Relaxed surfaces of GeTe (Pnma)

Miller indices refer to the conventional cell with roughly a = 11.6 Å, b = 4.1 Å, c = 4.5 Å. A slab's termination, or an adsorbate's site, needn't be the most stable one. Unless it was free, the lattice is the bulk crystal's, which may come from another functional.

A (100) slab (4 Ge and 4 Te atoms), relaxed in r2SCAN+rVV10 with the first 4 atoms held:
8
Lattice="4.14 0 0 0 4.6352 0 0 0 23.0059" pbc="T T F"
Te 1.035 2.352 9.825
Ge 3.105 4.197 9.968
Ge 1.035 0.438 13.038
Te 3.105 2.283 13.181
Ge 1.035 1.885 7.164
Te 3.105 0.038 7.259
Te 1.035 4.597 15.747
Ge 3.105 2.75 15.842
